Relaxed structures from a DFT study of SiH4 adsorbed on β-Si3N4(0001) with 6.0 F and 6.0 NH per nm²

They can include metastable forms and reference structures, such as a clean host or a free molecule. Learned potentials proposed many of the starting structures, and made any amorphous part.

A slab (F9H31N60Si46), relaxed in r2SCAN+rVV10 with the first 60 atoms held:
146
Lattice="13.1581 0 0 -6.5791 11.3953 0 0 0 25" pbc="T T F"
H 10.907 0.976 5
H 6.859 1.361 5
H 1.971 1.461 5
H 4.328 4.775 5
H 0.28 5.159 5
H 8.55 5.26 5
H -2.251 8.573 5
H 6.859 8.957 5
H 1.971 9.058 5
H 4.546 1.866 5.36
H -0.657 2.727 5.36
H 9.268 3.005 5.359
H -2.033 5.664 5.36
H 5.922 6.525 5.36
H 2.689 6.803 5.359
H 4.546 9.463 5.36
H -0.657 10.323 5.36
H -3.89 10.602 5.359
N 8.772 0 6.197
Si 10.487 0.212 6.197
Si 7.731 1.379 6.197
Si 1.52 2.207 6.197
N -0.203 2.392 6.197
N 4.609 2.426 6.197
N 8.752 2.779 6.197
N 2.193 3.798 6.197
Si 3.908 4.011 6.197
Si 1.152 5.177 6.197
Si 8.099 6.006 6.197
N -1.97 6.225 6.197
N 6.376 6.191 6.197
N 2.173 6.577 6.197
N -4.386 7.597 6.197
Si -2.672 7.809 6.197
Si 7.731 8.975 6.197
Si 1.52 9.804 6.197
N -0.203 9.989 6.197
N 4.609 10.023 6.197
N -4.406 10.375 6.197
N 4.386 0 7.649
N 10.985 1.02 7.649
N 1.97 1.372 7.649
N 6.782 1.406 7.649
Si 5.059 1.591 7.649
Si -1.152 2.42 7.649
Si 9.251 3.586 7.649
N -2.193 3.799 7.649
N 4.406 4.818 7.649
N 0.203 5.205 7.649
N 8.549 5.171 7.649
Si -1.52 5.389 7.649
Si 5.427 6.218 7.649
Si 2.672 7.384 7.649
N 4.386 7.597 7.649
N -2.173 8.617 7.649
N 1.97 8.969 7.649
N 6.782 9.003 7.649
Si 5.059 9.188 7.649
Si -1.152 10.017 7.649
Si -3.908 11.183 7.649
N 8.772 0 9.104
Si 10.489 0.202 9.093
Si 7.739 1.385 9.092
Si 1.51 2.212 9.092
N -0.219 2.387 9.104
N 4.621 2.416 9.104
N 8.755 2.794 9.104
N 2.193 3.799 9.104
Si 3.909 4.001 9.093
Si 1.159 5.184 9.093
Si 8.088 6.009 9.093
N -1.958 6.214 9.104
N 6.36 6.185 9.104
N 2.176 6.593 9.104
N -4.387 7.597 9.104
Si -2.67 7.799 9.092
Si 7.738 8.982 9.093
Si 1.51 9.807 9.093
N -0.218 9.983 9.104
N 4.622 10.013 9.104
N -4.404 10.391 9.104
N 10.95 1.028 10.537
N 1.995 1.399 10.536
N 6.793 1.371 10.536
N 4.372 4.826 10.538
N 0.214 5.171 10.537
N 8.573 5.197 10.537
N -2.209 8.625 10.536
N 1.993 8.995 10.538
N 6.793 8.97 10.538
Si 5.077 1.588 10.569
Si -1.162 2.406 10.571
Si 9.244 3.602 10.571
Si -1.503 5.388 10.571
Si 5.417 6.205 10.571
Si 2.665 7.4 10.571
Si 5.076 9.186 10.571
Si -1.163 10.003 10.569
Si -3.914 11.2 10.569
N 4.386 0 10.669
N -2.193 3.799 10.673
N 4.386 7.597 10.669
N -0.141 2.353 11.945
N 4.611 2.496 11.944
N 8.686 2.744 11.945
N 6.438 6.154 11.945
N -1.967 6.299 11.946
N 2.111 6.541 11.945
N -0.144 9.952 11.944
N 4.61 10.096 11.944
N -4.467 10.342 11.944
Si 10.464 0.23 11.981
Si 7.726 1.35 11.981
Si 1.546 2.218 11.981
Si 3.887 4.024 11.982
Si 1.149 5.149 11.981
Si 8.124 6.017 11.982
Si -2.694 7.827 11.981
Si 7.729 8.95 11.981
Si 1.542 9.816 11.981
N 8.771 0 12.134
N 2.194 3.798 12.133
N -4.386 7.598 12.134
H 4.642 1.974 12.811
H -0.607 2.59 12.812
H 9.125 3.029 12.812
H -1.94 5.777 12.812
H 5.972 6.42 12.805
H 2.579 6.806 12.804
H 4.614 9.562 12.806
H -0.611 10.187 12.811
H -4.03 10.629 12.811
F 10.923 1.073 13.254
F 6.767 1.328 13.255
F 2.045 1.398 13.255
F 4.349 4.852 13.264
F 0.189 5.125 13.254
F 8.625 5.198 13.255
F -2.234 8.669 13.255
F 6.781 8.938 13.264
F 2.027 9 13.264
H 4.389 7.567 13.702
Si 4.372 7.728 15.177
H 4.413 9.176 15.486
H 5.559 7.044 15.737
H 3.127 7.121 15.7

A slab (F9H31N60Si46), relaxed in r2SCAN+rVV10 with the first 60 atoms held:
146
Lattice="13.1581 0 0 -6.5791 11.3953 0 0 0 25" pbc="T T F"
H 10.907 0.976 5
H 6.859 1.361 5
H 1.971 1.461 5
H 4.328 4.775 5
H 0.28 5.159 5
H 8.55 5.26 5
H -2.251 8.573 5
H 6.859 8.957 5
H 1.971 9.058 5
H 4.546 1.866 5.36
H -0.657 2.727 5.36
H 9.268 3.005 5.359
H -2.033 5.664 5.36
H 5.922 6.525 5.36
H 2.689 6.803 5.359
H 4.546 9.463 5.36
H -0.657 10.323 5.36
H -3.89 10.602 5.359
N 8.772 0 6.197
Si 10.487 0.212 6.197
Si 7.731 1.379 6.197
Si 1.52 2.207 6.197
N -0.203 2.392 6.197
N 4.609 2.426 6.197
N 8.752 2.779 6.197
N 2.193 3.798 6.197
Si 3.908 4.011 6.197
Si 1.152 5.177 6.197
Si 8.099 6.006 6.197
N -1.97 6.225 6.197
N 6.376 6.191 6.197
N 2.173 6.577 6.197
N -4.386 7.597 6.197
Si -2.672 7.809 6.197
Si 7.731 8.975 6.197
Si 1.52 9.804 6.197
N -0.203 9.989 6.197
N 4.609 10.023 6.197
N -4.406 10.375 6.197
N 4.386 0 7.649
N 10.985 1.02 7.649
N 1.97 1.372 7.649
N 6.782 1.406 7.649
Si 5.059 1.591 7.649
Si -1.152 2.42 7.649
Si 9.251 3.586 7.649
N -2.193 3.799 7.649
N 4.406 4.818 7.649
N 0.203 5.205 7.649
N 8.549 5.171 7.649
Si -1.52 5.389 7.649
Si 5.427 6.218 7.649
Si 2.672 7.384 7.649
N 4.386 7.597 7.649
N -2.173 8.617 7.649
N 1.97 8.969 7.649
N 6.782 9.003 7.649
Si 5.059 9.188 7.649
Si -1.152 10.017 7.649
Si -3.908 11.183 7.649
N 8.771 0 9.104
Si 10.488 0.202 9.092
Si 7.738 1.385 9.093
Si 1.51 2.21 9.093
N -0.218 2.386 9.104
N 4.621 2.416 9.104
N 8.755 2.794 9.104
N 2.193 3.798 9.104
Si 3.91 4 9.093
Si 1.16 5.184 9.092
Si 8.089 6.01 9.092
N -1.958 6.215 9.104
N 6.36 6.185 9.105
N 2.176 6.592 9.104
N -4.386 7.598 9.104
Si -2.669 7.8 9.093
Si 7.738 8.983 9.093
Si 1.509 9.807 9.093
N -0.219 9.983 9.104
N 4.621 10.013 9.104
N -4.404 10.391 9.104
N 10.949 1.028 10.536
N 1.994 1.398 10.538
N 6.793 1.374 10.539
N 4.371 4.826 10.537
N 0.214 5.17 10.536
N 8.575 5.198 10.536
N -2.207 8.624 10.538
N 1.993 8.995 10.537
N 6.793 8.969 10.537
Si 5.076 1.589 10.571
Si -1.163 2.406 10.569
Si 9.245 3.603 10.569
Si -1.502 5.386 10.569
Si 5.417 6.204 10.572
Si 2.664 7.4 10.572
Si 5.076 9.186 10.571
Si -1.162 10.003 10.571
Si -3.914 11.198 10.57
N 4.386 0 10.67
N -2.193 3.799 10.67
N 4.386 7.597 10.674
N -0.144 2.354 11.944
N 4.609 2.498 11.945
N 8.691 2.746 11.944
N 6.439 6.151 11.946
N -1.968 6.295 11.944
N 2.107 6.542 11.946
N -0.142 9.953 11.946
N 4.612 10.098 11.946
N -4.469 10.339 11.944
Si 10.464 0.231 11.981
Si 7.73 1.354 11.982
Si 1.543 2.218 11.981
Si 3.885 4.027 11.982
Si 1.147 5.149 11.982
Si 8.126 6.016 11.981
Si -2.693 7.823 11.981
Si 7.727 8.947 11.982
Si 1.545 9.816 11.982
N 8.772 0.001 12.134
N 2.192 3.798 12.135
N -4.385 7.597 12.134
H 4.616 1.962 12.806
H -0.611 2.588 12.812
H 9.126 3.036 12.811
H -1.938 5.773 12.811
H 5.972 6.386 12.813
H 2.545 6.828 12.813
H 4.642 9.576 12.813
H -0.606 10.227 12.804
H -4.008 10.609 12.805
F 10.925 1.072 13.255
F 6.782 1.342 13.264
F 2.03 1.402 13.263
F 4.343 4.87 13.255
F 0.188 5.127 13.255
F 8.625 5.197 13.255
F -2.229 8.651 13.264
F 6.768 8.924 13.255
F 2.046 8.997 13.255
H 4.425 0.02 13.741
Si -2.406 11.258 15.196
H -3.694 10.547 15.367
H 4.108 1.206 15.813
H -1.3 10.468 15.783

A slab (F9H31N60Si46), relaxed in r2SCAN+rVV10 with the first 60 atoms held:
146
Lattice="13.1581 0 0 -6.5791 11.3953 0 0 0 25" pbc="T T F"
H 10.907 0.976 5
H 6.859 1.361 5
H 1.971 1.461 5
H 4.328 4.775 5
H 0.28 5.159 5
H 8.55 5.26 5
H -2.251 8.573 5
H 6.859 8.957 5
H 1.971 9.058 5
H 4.546 1.866 5.36
H -0.657 2.727 5.36
H 9.268 3.005 5.359
H -2.033 5.664 5.36
H 5.922 6.525 5.36
H 2.689 6.803 5.359
H 4.546 9.463 5.36
H -0.657 10.323 5.36
H -3.89 10.602 5.359
N 8.772 0 6.197
Si 10.487 0.212 6.197
Si 7.731 1.379 6.197
Si 1.52 2.207 6.197
N -0.203 2.392 6.197
N 4.609 2.426 6.197
N 8.752 2.779 6.197
N 2.193 3.798 6.197
Si 3.908 4.011 6.197
Si 1.152 5.177 6.197
Si 8.099 6.006 6.197
N -1.97 6.225 6.197
N 6.376 6.191 6.197
N 2.173 6.577 6.197
N -4.386 7.597 6.197
Si -2.672 7.809 6.197
Si 7.731 8.975 6.197
Si 1.52 9.804 6.197
N -0.203 9.989 6.197
N 4.609 10.023 6.197
N -4.406 10.375 6.197
N 4.386 0 7.649
N 10.985 1.02 7.649
N 1.97 1.372 7.649
N 6.782 1.406 7.649
Si 5.059 1.591 7.649
Si -1.152 2.42 7.649
Si 9.251 3.586 7.649
N -2.193 3.799 7.649
N 4.406 4.818 7.649
N 0.203 5.205 7.649
N 8.549 5.171 7.649
Si -1.52 5.389 7.649
Si 5.427 6.218 7.649
Si 2.672 7.384 7.649
N 4.386 7.597 7.649
N -2.173 8.617 7.649
N 1.97 8.969 7.649
N 6.782 9.003 7.649
Si 5.059 9.188 7.649
Si -1.152 10.017 7.649
Si -3.908 11.183 7.649
N 8.771 0 9.104
Si 10.488 0.202 9.092
Si 7.738 1.385 9.093
Si 1.51 2.211 9.093
N -0.218 2.386 9.104
N 4.622 2.416 9.104
N 8.755 2.794 9.104
N 2.193 3.798 9.104
Si 3.91 4 9.093
Si 1.16 5.184 9.092
Si 8.089 6.01 9.092
N -1.958 6.215 9.104
N 6.36 6.185 9.104
N 2.176 6.592 9.104
N -4.386 7.598 9.104
Si -2.669 7.8 9.093
Si 7.738 8.983 9.093
Si 1.509 9.807 9.093
N -0.219 9.983 9.104
N 4.621 10.013 9.104
N -4.404 10.392 9.104
N 10.949 1.028 10.536
N 1.993 1.398 10.538
N 6.793 1.373 10.538
N 4.371 4.826 10.537
N 0.214 5.17 10.536
N 8.574 5.198 10.536
N -2.207 8.624 10.538
N 1.994 8.995 10.537
N 6.793 8.969 10.537
Si 5.076 1.589 10.571
Si -1.164 2.406 10.569
Si 9.244 3.603 10.569
Si -1.502 5.386 10.569
Si 5.417 6.204 10.571
Si 2.664 7.4 10.571
Si 5.076 9.186 10.571
Si -1.162 10.003 10.571
Si -3.914 11.198 10.57
N 4.386 0 10.669
N -2.193 3.798 10.669
N 4.386 7.597 10.674
N -0.144 2.355 11.944
N 4.61 2.499 11.945
N 8.691 2.745 11.944
N 6.439 6.151 11.945
N -1.968 6.294 11.944
N 2.107 6.542 11.945
N -0.141 9.952 11.945
N 4.612 10.098 11.945
N -4.469 10.34 11.945
Si 10.464 0.23 11.981
Si 7.729 1.354 11.982
Si 1.542 2.219 11.982
Si 3.885 4.027 11.982
Si 1.147 5.149 11.981
Si 8.125 6.016 11.981
Si -2.693 7.823 11.982
Si 7.728 8.948 11.981
Si 1.545 9.815 11.981
N 8.772 0.001 12.134
N 2.192 3.798 12.134
N -4.385 7.596 12.134
H 4.609 1.962 12.805
H -0.611 2.59 12.811
H 9.128 3.033 12.811
H -1.938 5.772 12.811
H 5.972 6.389 12.812
H 2.547 6.827 12.812
H 4.638 9.574 12.812
H -0.606 10.221 12.804
H -4.004 10.608 12.804
F 10.924 1.072 13.255
F 6.781 1.341 13.264
F 2.026 1.404 13.264
F 4.343 4.871 13.255
F 0.188 5.126 13.255
F 8.624 5.197 13.255
F -2.229 8.65 13.264
F 6.768 8.923 13.255
F 2.046 8.996 13.255
H 4.385 0.004 13.687
Si -2.195 11.374 15.17
H -1.001 10.627 15.625
H -3.434 10.701 15.624
H 4.426 1.375 15.66
